Relaxed structures from a DFT study of these cases:
- tricarbonyl(trimethylenemethane)ruthenium adsorbed on a full inhibitor layer of butanethiol (bound by BuSH → C4H9S* + ½ H2; 6.1 per nm²) on bare Cu(111)
- the reaction Ru(tmm)(CO)3 → Ru(tmm)(CO)2* + CO* (Ru(tmm)(CO)3 = tricarbonyl(trimethylenemethane)ruthenium) at a full inhibitor layer of butanethiol (bound by BuSH → C4H9S* + ½ H2; 6.1 per nm²) on bare Cu(111)
- the reaction Ru(tmm)(CO)3 → Ru(CO)3* + tmm* (Ru(tmm)(CO)3 = tricarbonyl(trimethylenemethane)ruthenium) at a full inhibitor layer of butanethiol (bound by BuSH → C4H9S* + ½ H2; 6.1 per nm²) on bare Cu(111)
- the reaction [C4H9S]* + Ru(tmm)(CO)3 → [C4H9S]Ru(tmm)(CO)2* + CO (Ru(tmm)(CO)3 = tricarbonyl(trimethylenemethane)ruthenium) at a full inhibitor layer of butanethiol (bound by BuSH → C4H9S* + ½ H2; 6.1 per nm²) on bare Cu(111)
- tricarbonyl(trimethylenemethane)ruthenium adsorbed on a full inhibitor layer of butanethiol (bound by BuSH → C4H9S* + ½ H2; 6.1 per nm²), less one molecule per cell, on bare Cu(111)
- the reaction Ru(tmm)(CO)3 → Ru(tmm)(CO)2* + CO* (Ru(tmm)(CO)3 = tricarbonyl(trimethylenemethane)ruthenium) at a full inhibitor layer of butanethiol (bound by BuSH → C4H9S* + ½ H2; 6.1 per nm²), less one molecule per cell, on bare Cu(111)
- the reaction [C4H9S]* + Ru(tmm)(CO)3 → [C4H9S]Ru(tmm)(CO)2* + CO (Ru(tmm)(CO)3 = tricarbonyl(trimethylenemethane)ruthenium) at a full inhibitor layer of butanethiol (bound by BuSH → C4H9S* + ½ H2; 6.1 per nm²), less one molecule per cell, on bare Cu(111)

They can include metastable forms and reference structures, such as a clean host or a free molecule. Learned potentials proposed many of the starting structures, and made any amorphous part.

A slab (C39Cu108H78O3RuS8), relaxed in r2SCAN+rVV10 with the first 54 atoms held:
237
Lattice="13.0813 0 0 -6.5407 11.3288 0 0 0 30" pbc="T T F"
Cu 2.907 0 6
Cu 7.267 0 6
Cu 11.628 0 6
Cu 0.727 1.259 6
Cu 5.087 1.259 6
Cu 9.448 1.259 6
Cu -1.454 2.518 6
Cu 2.907 2.518 6
Cu 7.267 2.518 6
Cu 0.727 3.776 6
Cu 5.087 3.776 6
Cu 9.448 3.776 6
Cu -1.454 5.035 6
Cu 2.907 5.035 6
Cu 7.267 5.035 6
Cu -3.634 6.294 6
Cu 0.727 6.294 6
Cu 5.087 6.294 6
Cu -1.454 7.553 6
Cu 2.907 7.553 6
Cu 7.267 7.553 6
Cu -3.634 8.811 6
Cu 0.727 8.811 6
Cu 5.087 8.811 6
Cu -5.814 10.07 6
Cu -1.453 10.07 6
Cu 2.907 10.07 6
Cu 1.454 0 8.056
Cu 5.814 0 8.056
Cu 10.174 0 8.056
Cu -0.727 1.259 8.056
Cu 3.634 1.259 8.056
Cu 7.994 1.259 8.056
Cu 1.454 2.518 8.056
Cu 5.814 2.518 8.056
Cu 10.174 2.518 8.056
Cu -0.727 3.776 8.056
Cu 3.634 3.776 8.056
Cu 7.994 3.776 8.056
Cu -2.907 5.035 8.056
Cu 1.454 5.035 8.056
Cu 5.814 5.035 8.056
Cu -0.727 6.294 8.056
Cu 3.634 6.294 8.056
Cu 7.994 6.294 8.056
Cu -2.907 7.553 8.056
Cu 1.454 7.553 8.056
Cu 5.814 7.553 8.056
Cu -5.087 8.811 8.056
Cu -0.727 8.811 8.056
Cu 3.634 8.811 8.056
Cu -2.907 10.07 8.056
Cu 1.454 10.07 8.056
Cu 5.814 10.07 8.056
Cu 2.171 1.24 10.14
Cu 6.521 1.247 10.13
Cu 10.893 1.242 10.136
Cu 0.004 2.492 10.076
Cu 4.363 2.519 10.11
Cu 8.715 2.518 10.081
Cu 2.189 3.748 10.097
Cu 10.906 3.749 10.081
Cu 6.527 3.772 10.125
Cu -0.01 5.025 10.065
Cu 4.351 5.027 10.093
Cu 8.696 5.016 10.09
Cu -2.208 6.288 10.099
Cu 2.18 6.306 10.099
Cu 6.52 6.29 10.12
Cu 4.353 7.532 10.107
Cu 8.711 7.527 10.097
Cu -0.011 7.552 10.082
Cu -2.199 8.807 10.135
Cu 2.164 8.808 10.138
Cu 6.524 8.806 10.136
Cu -4.365 10.055 10.105
Cu -0.007 10.06 10.113
Cu 4.362 10.075 10.099
Cu -2.177 11.305 10.11
Cu 2.174 11.319 10.089
Cu 6.547 11.308 10.124
Cu 9.451 1.275 12.134
Cu -1.411 2.57 12.138
Cu 7.263 2.593 12.125
Cu 9.555 3.745 12.098
Cu 0.727 3.8 12.088
Cu -1.411 5.035 12.094
Cu 2.857 5.036 12.095
Cu 0.713 6.265 12.094
Cu -1.467 7.475 12.127
Cu 7.241 7.508 12.14
Cu 5.067 8.792 12.149
Cu 2.902 10.133 12.121
Cu -3.638 11.25 12.135
Cu 0.716 11.257 12.131
Cu 0.731 1.277 12.182
Cu 5.073 1.262 12.159
Cu 2.874 2.589 12.173
Cu 5.088 3.772 12.181
Cu 7.254 5.064 12.171
Cu 9.463 6.25 12.166
Cu 5.073 6.296 12.189
Cu 2.87 7.477 12.18
Cu -3.629 8.751 12.167
Cu 0.722 8.76 12.182
Cu -5.817 10.092 12.178
Cu -1.464 10.08 12.185
Cu 5.088 11.281 12.174
S 7.878 1.289 13.849
S 3.519 1.27 13.901
S 8.772 4.827 13.9
S -5.093 8.835 13.947
S 3.507 8.858 13.89
S 12.296 1.177 13.955
S 4.664 5.026 14.027
S -0.685 8.951 13.986
H 0.641 3.202 14.946
H -1.214 4.728 14.987
C 0.858 5.338 15.009
H 9.699 2.187 15.136
H 2.38 3.806 15.136
H -2.895 6.391 15.082
H 5.088 2.514 15.223
C 1.318 4.005 15.207
C -0.533 5.532 15.248
H -0.914 6.544 15.208
H 5.385 9.548 15.226
H 0.379 10.737 15.177
H -5.936 11.013 15.197
C 8.985 1.383 15.326
H 6.551 4.312 15.344
C 9.29 5.833 15.348
H 6.457 6.069 15.252
H 5.157 7.797 15.266
C 4.643 8.757 15.349
H -3.707 10.267 15.29
H 9.53 0.435 15.357
C 0.244 0.688 15.415
H 5.347 0.77 15.368
H 1.11 1.35 15.439
C 4.59 1.555 15.387
C 5.87 5.163 15.419
H 2.773 6.234 15.427
H -3.143 8.597 15.353
C -4.029 9.23 15.418
H 1.23 9.23 15.416
C 0.236 9.683 15.413
C 1.703 6.367 15.51
H 8.483 6.553 15.483
H 1.327 7.378 15.479
H 10.273 4.255 16.443
H 7.651 2.583 16.501
C 8.171 1.622 16.582
C 9.474 4.986 16.595
C 3.869 8.881 16.647
H 3.219 0.59 16.72
C 12.522 0.764 16.703
H 7.384 0.869 16.658
C 3.788 1.523 16.676
H 11.901 1.664 16.691
H 3.046 2.329 16.683
H 7.869 7.996 16.724
H 3.078 8.127 16.681
C -4.795 9.009 16.708
C -0.492 9.48 16.73
H 7.418 9.67 16.745
H 3.363 9.854 16.682
H 5.279 11.255 16.749
H 8.562 4.414 16.767
C 5.175 5.197 16.769
H 4.491 6.05 16.826
H -0.917 8.47 16.774
H -1.345 10.166 16.786
H 4.556 4.303 16.886
Ru 0.71 5.111 17.088
H 6.867 6.144 17.675
H -2.285 6.243 17.717
H 9.138 6.764 17.709
H 1.13 0.031 17.831
H 5.503 0.908 17.809
C 9.036 1.594 17.837
H 9.812 2.358 17.754
H 6.866 4.406 17.812
C -3.314 5.881 17.797
H 5.288 7.769 17.82
H 1.086 10.542 17.757
H 9.566 0.635 17.887
C 0.343 0.78 17.941
C 4.686 1.628 17.908
H 5.166 2.611 17.931
C -0.476 3.912 17.941
C 6.218 5.284 17.882
H -3.027 8.605 17.865
C 4.754 8.72 17.877
C -3.924 9.224 17.942
H 5.528 9.49 17.874
C 0.438 9.678 17.929
H 0.871 1.739 17.969
H 1.114 8.821 17.984
H -3.563 10.255 17.953
C 2.144 4.658 18.247
C 0.142 6.371 18.401
O -1.217 3.319 18.584
C 8.241 1.807 19.119
H 7.695 2.753 19.092
O 2.887 4.377 19.073
C 3.946 1.383 19.218
C 9.518 5.269 19.169
H 3.203 7.996 19.209
C 3.954 8.791 19.171
C -4.653 8.919 19.244
C -0.303 9.857 19.249
H 3.594 0.352 19.289
C 12.691 0.542 19.256
H 7.511 1.011 19.272
H 3.078 2.033 19.313
H 10.035 4.324 19.31
H 8.455 5.084 19.32
C 5.677 5.384 19.302
O -0.18 6.929 19.349
H 8.062 7.888 19.26
H 3.425 9.745 19.255
H -0.781 10.834 19.302
H 5.781 10.848 19.326
H 11.831 1.2 19.366
H 4.904 6.148 19.387
H -1.083 9.107 19.375
H -5.515 9.573 19.379
H 5.239 4.441 19.628
H 8.898 1.831 19.991
H 6.474 5.641 20.003
H -3.233 5.951 19.957
H 4.596 8.685 20.048
H 0.272 0.71 20.108
H 4.595 1.569 20.077
H -3.996 9.05 20.107
H 0.377 9.772 20.1

A slab (C39Cu108H78O3RuS8), relaxed in r2SCAN+rVV10 with the first 54 atoms held:
237
Lattice="13.0813 0 0 -6.5407 11.3288 0 0 0 30" pbc="T T F"
Cu 2.907 0 6
Cu 7.267 0 6
Cu 11.628 0 6
Cu 0.727 1.259 6
Cu 5.087 1.259 6
Cu 9.448 1.259 6
Cu -1.454 2.518 6
Cu 2.907 2.518 6
Cu 7.267 2.518 6
Cu 0.727 3.776 6
Cu 5.087 3.776 6
Cu 9.448 3.776 6
Cu -1.454 5.035 6
Cu 2.907 5.035 6
Cu 7.267 5.035 6
Cu -3.634 6.294 6
Cu 0.727 6.294 6
Cu 5.087 6.294 6
Cu -1.454 7.553 6
Cu 2.907 7.553 6
Cu 7.267 7.553 6
Cu -3.634 8.811 6
Cu 0.727 8.811 6
Cu 5.087 8.811 6
Cu -5.814 10.07 6
Cu -1.453 10.07 6
Cu 2.907 10.07 6
Cu 1.454 0 8.056
Cu 5.814 0 8.056
Cu 10.174 0 8.056
Cu -0.727 1.259 8.056
Cu 3.634 1.259 8.056
Cu 7.994 1.259 8.056
Cu 1.454 2.518 8.056
Cu 5.814 2.518 8.056
Cu 10.174 2.518 8.056
Cu -0.727 3.776 8.056
Cu 3.634 3.776 8.056
Cu 7.994 3.776 8.056
Cu -2.907 5.035 8.056
Cu 1.454 5.035 8.056
Cu 5.814 5.035 8.056
Cu -0.727 6.294 8.056
Cu 3.634 6.294 8.056
Cu 7.994 6.294 8.056
Cu -2.907 7.553 8.056
Cu 1.454 7.553 8.056
Cu 5.814 7.553 8.056
Cu -5.087 8.811 8.056
Cu -0.727 8.811 8.056
Cu 3.634 8.811 8.056
Cu -2.907 10.07 8.056
Cu 1.454 10.07 8.056
Cu 5.814 10.07 8.056
Cu 10.897 1.241 10.122
Cu 2.183 1.263 10.127
Cu 6.546 1.252 10.114
Cu -0.004 2.51 10.056
Cu 4.358 2.54 10.129
Cu 8.722 2.517 10.104
Cu 2.193 3.752 10.054
Cu 6.519 3.75 10.136
Cu 10.887 3.76 10.081
Cu -0.031 5.032 10.087
Cu 8.719 5.029 10.103
Cu -2.198 6.308 10.086
Cu 2.179 6.268 10.095
Cu 6.506 6.299 10.144
Cu 4.37 7.516 10.141
Cu 8.705 7.53 10.105
Cu -0.011 7.552 10.072
Cu -2.198 8.817 10.134
Cu 2.172 8.794 10.105
Cu 6.525 8.8 10.148
Cu -4.369 10.064 10.078
Cu -0.001 10.065 10.099
Cu 4.367 10.052 10.111
Cu -2.171 11.323 10.091
Cu 2.192 11.306 10.097
Cu 6.541 11.303 10.094
Cu 4.353 5.021 10.181
Cu 0.739 1.274 12.103
Cu 5.14 1.296 12.11
Cu 9.488 1.252 12.138
Cu -1.446 2.59 12.099
Cu 0.694 3.797 12.057
Cu 7.29 5.035 12.076
Cu -1.455 5.054 12.123
Cu 0.705 6.287 12.094
Cu -1.449 7.523 12.12
Cu 2.88 7.456 12.117
Cu -3.637 8.795 12.14
Cu 0.753 8.781 12.133
Cu 2.903 10.07 12.133
Cu -3.652 11.261 12.088
Cu 0.738 11.283 12.112
Cu 2.915 2.552 12.231
Cu 7.281 2.581 12.182
Cu 9.469 3.753 12.156
Cu 2.851 5.014 12.192
Cu -3.617 6.328 12.17
Cu 7.251 7.472 12.196
Cu 5.107 8.754 12.203
Cu -5.811 10.108 12.152
Cu -1.458 10.137 12.176
Cu 5.102 11.269 12.156
Cu 5.114 3.799 12.314
Cu 5.061 6.226 12.395
C 1.96 3.848 13.539
S 3.76 1.052 13.858
S -0.725 1.31 13.854
S 8.061 1.311 13.895
S 7.984 8.827 13.924
S -0.673 8.89 13.889
S 3.635 8.969 13.925
S 10.121 5.064 13.973
H 7.476 4.568 14.281
S 5.148 4.904 14.512
O 1.786 3.671 14.685
H 7.156 6.209 14.838
H -0.785 4.455 14.873
H -1.067 6.204 14.914
H 4.167 11.071 14.913
C 6.911 5.159 15.01
O 1.325 6.525 15.027
H 1.342 1.291 15.103
C -1.513 5.231 15.122
H -3.053 9.391 15.078
H 5.708 0.642 15.197
H 0.653 10.39 15.203
H 9.23 2.84 15.314
C -3.892 8.747 15.346
H 1.262 8.738 15.286
H 5.356 9.842 15.311
C 4.291 10.055 15.272
C 0.32 1.003 15.351
C 4.799 1.218 15.37
C 8.965 1.788 15.438
H 5.06 2.281 15.416
H -3.536 7.712 15.356
C 0.366 9.348 15.35
H 9.895 1.222 15.453
C 2.307 6.205 15.546
H -6.249 11.25 15.49
O 5.736 7.851 16.061
H 8.215 4.127 16.33
C 4.895 7.098 16.293
H -0.049 2.819 16.421
C 7.301 4.718 16.422
H -2.747 11.035 16.515
C 4.045 0.765 16.601
H 3.088 1.287 16.642
H 11.788 1.608 16.641
C -0.209 1.746 16.562
H 7.224 2.133 16.636
C -1.982 5.129 16.562
Ru 3.739 5.676 16.607
H -0.919 8.145 16.573
C -0.403 9.11 16.634
C 3.613 9.82 16.61
H -4.774 10.218 16.634
H 7.787 0.485 16.672
C 8.126 1.524 16.671
H 10.683 4.132 16.744
H -2.797 5.841 16.727
H 7.565 8.64 16.733
H 3.302 8.777 16.71
C -4.558 9.146 16.651
H -1.187 9.861 16.728
H 2.697 10.412 16.656
H 6.533 4.056 16.823
H 8.314 6.514 16.955
H 3.296 2.989 17.291
H 1.682 3.855 17.342
H -0.414 6.377 17.34
H -0.059 4.675 17.395
C 7.602 5.829 17.42
C 2.748 3.891 17.502
C -0.859 5.401 17.556
H 6.71 6.411 17.631
H 5.453 9.611 17.695
H 4.811 11.232 17.696
C 0.463 1.268 17.848
H 1.535 1.459 17.791
H 5.274 2.031 17.813
H -3.375 7.788 17.85
H 1.258 8.354 17.763
C 4.524 10.183 17.779
H 0.352 0.183 17.921
H 5.722 0.352 17.878
C 4.856 1.021 17.868
H 9.308 2.819 17.914
C -3.739 8.821 17.899
C 0.493 9.129 17.869
H -2.844 9.444 17.945
H 1.037 10.077 17.911
H 9.765 1.137 18.002
C 8.901 1.805 17.955
H 1.593 6.154 18.337
H 5.271 3.936 18.423
C 3.296 4.808 18.442
C 4.714 4.858 18.517
C 2.667 6.097 18.461
H 9.087 4.752 18.587
C 8.159 5.304 18.734
C -1.321 5.349 19.005
C -0.092 1.927 19.101
H 0.118 2.997 19.107
H 5.169 5.622 19.137
H 3.108 6.872 19.077
C 3.896 9.936 19.143
C 4.073 0.878 19.166
H 3.289 1.634 19.237
C 8.061 1.647 19.214
H 11.904 1.798 19.171
H 7.208 2.329 19.207
H -1.765 4.379 19.242
H 7.449 4.633 19.221
H -2.077 6.111 19.205
H -0.853 8.018 19.161
H 7.637 8.362 19.154
C -0.267 8.938 19.175
C -4.566 9.013 19.164
H -4.923 10.042 19.247
H -2.939 11.226 19.245
H 7.665 0.632 19.307
H 3.636 8.883 19.266
H 2.981 10.517 19.277
H 8.37 6.119 19.43
H -0.956 9.765 19.359
H -0.489 5.51 19.694
H 4.583 10.209 19.947
H 4.73 1.003 20.03
H 0.353 1.499 20.001
H 0.42 8.884 20.022
H 8.649 1.858 20.11
H -3.987 8.787 20.064

A slab (C38Cu108H78O2RuS8), relaxed in r2SCAN+rVV10 with the first 54 atoms held:
235
Lattice="13.0813 0 0 -6.5407 11.3288 0 0 0 30" pbc="T T F"
Cu 2.907 0 6
Cu 7.267 0 6
Cu 11.628 0 6
Cu 0.727 1.259 6
Cu 5.087 1.259 6
Cu 9.448 1.259 6
Cu -1.454 2.518 6
Cu 2.907 2.518 6
Cu 7.267 2.518 6
Cu 0.727 3.776 6
Cu 5.087 3.776 6
Cu 9.448 3.776 6
Cu -1.454 5.035 6
Cu 2.907 5.035 6
Cu 7.267 5.035 6
Cu -3.634 6.294 6
Cu 0.727 6.294 6
Cu 5.087 6.294 6
Cu -1.454 7.553 6
Cu 2.907 7.553 6
Cu 7.267 7.553 6
Cu -3.634 8.811 6
Cu 0.727 8.811 6
Cu 5.087 8.811 6
Cu -5.814 10.07 6
Cu -1.453 10.07 6
Cu 2.907 10.07 6
Cu 1.454 0 8.056
Cu 5.814 0 8.056
Cu 10.174 0 8.056
Cu -0.727 1.259 8.056
Cu 3.634 1.259 8.056
Cu 7.994 1.259 8.056
Cu 1.454 2.518 8.056
Cu 5.814 2.518 8.056
Cu 10.174 2.518 8.056
Cu -0.727 3.776 8.056
Cu 3.634 3.776 8.056
Cu 7.994 3.776 8.056
Cu -2.907 5.035 8.056
Cu 1.454 5.035 8.056
Cu 5.814 5.035 8.056
Cu -0.727 6.294 8.056
Cu 3.634 6.294 8.056
Cu 7.994 6.294 8.056
Cu -2.907 7.553 8.056
Cu 1.454 7.553 8.056
Cu 5.814 7.553 8.056
Cu -5.087 8.811 8.056
Cu -0.727 8.811 8.056
Cu 3.634 8.811 8.056
Cu -2.907 10.07 8.056
Cu 1.454 10.07 8.056
Cu 5.814 10.07 8.056
Cu 2.172 1.248 10.137
Cu 6.528 1.24 10.127
Cu 10.883 1.241 10.139
Cu -0.011 2.5 10.066
Cu 4.355 2.522 10.113
Cu 8.713 2.509 10.096
Cu 2.184 3.745 10.097
Cu 6.518 3.745 10.108
Cu 10.891 3.757 10.082
Cu -0.035 5.026 10.107
Cu 4.365 5.026 10.109
Cu 8.725 5.023 10.09
Cu -2.192 6.298 10.094
Cu 2.172 6.289 10.079
Cu 6.516 6.305 10.121
Cu -0.008 7.539 10.079
Cu 4.373 7.524 10.124
Cu 8.712 7.531 10.099
Cu -2.198 8.804 10.133
Cu 2.174 8.808 10.113
Cu 6.53 8.808 10.14
Cu -4.363 10.069 10.093
Cu -0.004 10.065 10.091
Cu 4.367 10.063 10.123
Cu -2.181 11.318 10.092
Cu 2.185 11.302 10.106
Cu 6.538 11.313 10.114
Cu 7.292 5.029 12.041
Cu 0.746 1.291 12.15
Cu 5.091 1.284 12.141
Cu -1.447 2.574 12.103
Cu 9.458 3.722 12.137
Cu 0.727 3.788 12.089
Cu 2.873 5.024 12.084
Cu 0.728 6.254 12.116
Cu -1.442 7.497 12.138
Cu 2.893 7.484 12.096
Cu -3.645 8.793 12.145
Cu 0.741 8.774 12.117
Cu -5.805 10.113 12.15
Cu -1.463 10.126 12.133
Cu -3.638 11.272 12.137
Cu 0.727 11.264 12.135
Cu 9.44 1.247 12.157
Cu 2.888 2.586 12.2
Cu 7.255 2.583 12.154
Cu 5.081 3.775 12.209
Cu -1.455 5.031 12.152
Cu -3.618 6.318 12.152
Cu 7.258 7.465 12.177
Cu 5.117 8.768 12.183
Cu 2.906 10.08 12.17
Cu 5.092 11.291 12.189
Cu 5.068 6.237 12.283
S 3.626 1.134 13.911
S -0.712 1.302 13.91
S 7.89 1.281 13.898
S 10.038 4.992 13.949
S 7.912 8.763 13.929
S -0.742 8.89 13.867
S 3.709 8.974 13.948
H 7.394 4.651 14.189
S 5.049 4.854 14.26
O 1.047 6.429 14.527
H -1.028 4.186 15.012
C 6.746 5.083 14.961
C 2.062 6.141 15.015
H 6.956 6.153 14.996
H 5.512 0.185 15.062
H 1.294 8.648 15.145
H -3.133 9.238 15.133
H 4.611 10.869 15.103
H 1.294 1.246 15.237
H -1.22 5.941 15.179
H -3.555 7.52 15.199
H 9.777 0.724 15.272
H 9.405 2.444 15.333
C -1.735 4.983 15.256
C -3.947 8.536 15.313
C 0.354 9.161 15.33
H 0.561 10.232 15.348
C 0.295 0.848 15.4
C 4.773 0.93 15.354
C 8.971 1.443 15.395
H 5.28 1.895 15.442
H 5.521 9.402 15.431
C 4.519 9.823 15.382
H -6.179 11.088 15.392
H 2.541 2.749 15.675
H 1.06 3.807 15.895
Ru 3.393 5.374 16.047
C 2.089 3.601 16.16
H 8.009 3.887 16.168
C 7.04 4.379 16.286
C 4.637 6.737 16.319
H 6.306 3.585 16.437
O 5.526 7.461 16.421
H -0.699 7.654 16.423
H -2.98 10.9 16.499
C 4.035 0.549 16.624
H -0.448 2.47 16.59
C -2.377 4.792 16.619
C -0.344 8.676 16.583
H 7.76 0.205 16.663
C 8.196 1.207 16.679
C -0.348 1.384 16.664
H 7.355 1.895 16.738
H 10.288 3.783 16.688
H 9.86 5.482 16.719
H 7.557 8.119 16.691
H 3.298 8.61 16.662
C -4.631 8.74 16.651
H -1.239 9.281 16.748
C 3.743 9.606 16.672
H -4.974 9.777 16.733
H 2.896 10.292 16.709
H 11.715 0.995 16.75
H 3.223 1.255 16.799
H 4.465 2.998 17.225
C 2.593 4.057 17.42
H 7.844 6.038 17.394
C 7.115 5.236 17.548
C 3.991 3.876 17.632
H 1.098 5.628 17.645
H -0.957 6.015 17.641
H -0.561 4.313 17.659
H 6.164 5.718 17.743
H -3.308 7.411 17.72
H 1.369 7.994 17.682
H 9.938 0.701 17.825
H 1.478 1.382 17.795
C -1.391 5.018 17.755
C 2.123 5.348 17.837
C 0.561 8.72 17.811
H 5.577 9.294 17.761
H -0.888 11.04 17.792
C 4.941 0.538 17.856
C 0.452 1.028 17.915
H 5.552 1.444 17.868
C 9.069 1.35 17.923
C -3.75 8.405 17.852
H -2.908 9.098 17.908
H 1.05 9.698 17.86
C 4.598 9.743 17.937
H 9.469 2.366 17.973
H -6.032 11.268 18.009
H 4.792 10.793 18.161
H 4.437 4.293 18.527
H 8.439 3.92 18.666
H 2.578 5.802 18.71
C 7.48 4.423 18.778
H 6.723 3.658 18.967
H 3.8 8.012 18.964
C -2.007 4.893 19.14
H -0.693 7.506 19.112
H 7.72 7.733 19.138
C -0.172 8.466 19.122
C 3.953 9.08 19.147
C 4.151 0.462 19.156
C 8.339 1.013 19.216
C -0.133 1.63 19.185
H -0.081 2.721 19.157
C -4.538 8.452 19.155
H -3.046 10.918 19.177
H 1.433 11.312 19.205
H 3.525 1.35 19.274
H 11.898 1.353 19.315
H 10.682 3.888 19.311
H -2.832 5.598 19.272
H -0.919 9.24 19.314
H -4.975 9.442 19.313
H 7.477 1.662 19.373
H 2.978 9.518 19.372
H 7.539 5.054 19.668
H -1.267 5.091 19.919
H 4.815 0.402 20.021
H -3.906 8.226 20.017
H 0.523 8.456 19.965
H 4.578 9.184 20.037
H 8.999 1.121 20.08
H 0.412 1.295 20.07
